Relaxed point defects in Hf4CN2 (C2/m)

Each is one defect in a periodic cell, named by the atoms that it adds and removes. Nearby atoms may have rearranged, and its site needn't be the most stable one. Unless it was free, the lattice is the bulk crystal's, which may come from another functional.

One Hf vacancy (C9Hf35N18), relaxed in r2SCAN:
62
Lattice="0 -9.6678 0 -8.4696 14.5018 4.9259 -26.3988 29.0035 4.9168" pbc="T T T"
N -3.529 -1.614 1.312
N -3.529 1.614 1.312
N -3.507 4.834 1.298
Hf -11.558 3.219 2.249
Hf -5.585 4.834 2.249
Hf -11.558 6.449 2.249
Hf -11.546 9.668 2.21
Hf -5.59 -1.621 2.25
Hf -5.59 1.621 2.25
Hf -8.885 4.834 2.654
Hf -8.868 8.062 2.689
Hf -8.868 11.274 2.689
N -10.944 4.834 3.617
N -10.934 8.067 3.618
N -16.905 9.668 3.618
N -10.934 11.268 3.618
N -16.894 12.832 3.656
N -16.894 16.172 3.656
Hf -18.811 16.138 4.738
Hf -18.811 22.533 4.738
Hf -12.859 11.286 4.777
C -20.363 14.502 4.848
Hf -12.883 14.502 4.762
Hf -12.859 17.718 4.777
Hf -18.837 19.336 4.773
Hf -24.827 20.88 4.812
Hf -24.819 24.17 4.79
Hf -24.827 27.459 4.812
C -14.415 9.668 4.896
C -14.45 12.889 4.936
C -14.45 16.115 4.936
C -20.425 17.716 4.928
C -20.425 20.955 4.928
Hf -16.068 14.502 5.032
C -26.409 22.531 4.963
C -26.409 25.808 4.963
C -26.441 29.004 4.969
Hf -10.056 6.435 5.063
Hf -10.061 9.668 5.073
Hf -16.021 11.266 5.106
Hf -10.056 12.9 5.063
Hf -22.014 16.103 5.093
Hf -16.021 17.738 5.106
Hf -21.983 19.336 5.06
Hf -22.014 22.568 5.093
N -17.96 14.502 6.202
N -17.967 17.717 6.221
N -23.851 19.336 6.169
N -17.967 20.954 6.221
N -23.962 22.524 6.237
N -23.962 25.815 6.237
Hf -26.01 25.81 7.221
Hf -26.01 32.197 7.221
Hf -23.316 24.17 7.585
Hf -23.377 27.441 7.617
Hf -29.334 29.004 7.592
Hf -23.377 30.566 7.617
Hf -29.286 32.22 7.594
Hf -29.286 35.455 7.594
N -31.358 29.004 8.551
N -31.368 32.219 8.568
N -31.368 35.456 8.568

One N vacancy (C9Hf36N17), relaxed in r2SCAN:
62
Lattice="0 -9.6678 0 -8.4696 14.5018 4.9259 -26.3988 29.0035 4.9168" pbc="T T T"
N -3.518 -1.604 1.295
N -3.518 1.604 1.295
N -3.514 4.834 1.285
Hf -5.573 -1.604 2.24
Hf -5.573 1.604 2.24
Hf -11.559 3.227 2.243
Hf -11.559 6.441 2.243
Hf -11.557 9.668 2.246
Hf -5.564 4.834 2.259
Hf -8.879 4.834 2.683
Hf -8.858 8.061 2.676
Hf -8.858 11.275 2.676
N -10.903 4.834 3.636
N -10.929 8.05 3.62
N -16.91 9.668 3.618
N -10.929 11.286 3.62
N -16.924 12.876 3.65
N -16.924 16.128 3.65
Hf -24.834 20.99 4.728
Hf -24.834 27.349 4.728
Hf -12.859 11.276 4.767
Hf -12.842 14.502 4.776
Hf -18.848 16.109 4.77
Hf -12.859 17.727 4.767
Hf -18.835 19.336 4.772
Hf -18.848 22.562 4.77
Hf -24.807 24.17 4.764
C -14.444 12.887 4.904
C -14.444 16.117 4.904
C -20.419 17.725 4.919
C -14.455 19.336 4.943
C -20.419 20.946 4.919
C -26.407 22.559 4.924
C -20.452 24.17 4.947
C -26.407 25.78 4.924
C -26.339 29.004 4.95
Hf -16.036 14.502 5.048
Hf -21.979 19.336 5.036
Hf -10.059 6.444 5.081
Hf -10.059 9.668 5.07
Hf -16.037 11.287 5.072
Hf -10.059 12.892 5.081
Hf -22.028 16.127 5.07
Hf -16.037 17.716 5.072
Hf -22.028 22.544 5.07
N -17.963 17.724 6.227
N -17.963 20.948 6.227
N -23.942 22.579 6.21
N -17.969 24.17 6.221
N -23.942 25.76 6.21
Hf -25.989 22.545 7.169
Hf -25.989 25.794 7.169
Hf -26.047 29.004 7.201
Hf -23.321 24.17 7.61
Hf -23.324 27.402 7.615
Hf -29.272 29.004 7.611
Hf -23.324 30.605 7.615
Hf -29.291 32.226 7.593
Hf -29.291 35.449 7.593
N -31.351 29.004 8.537
N -31.345 32.21 8.531
N -31.345 35.465 8.531
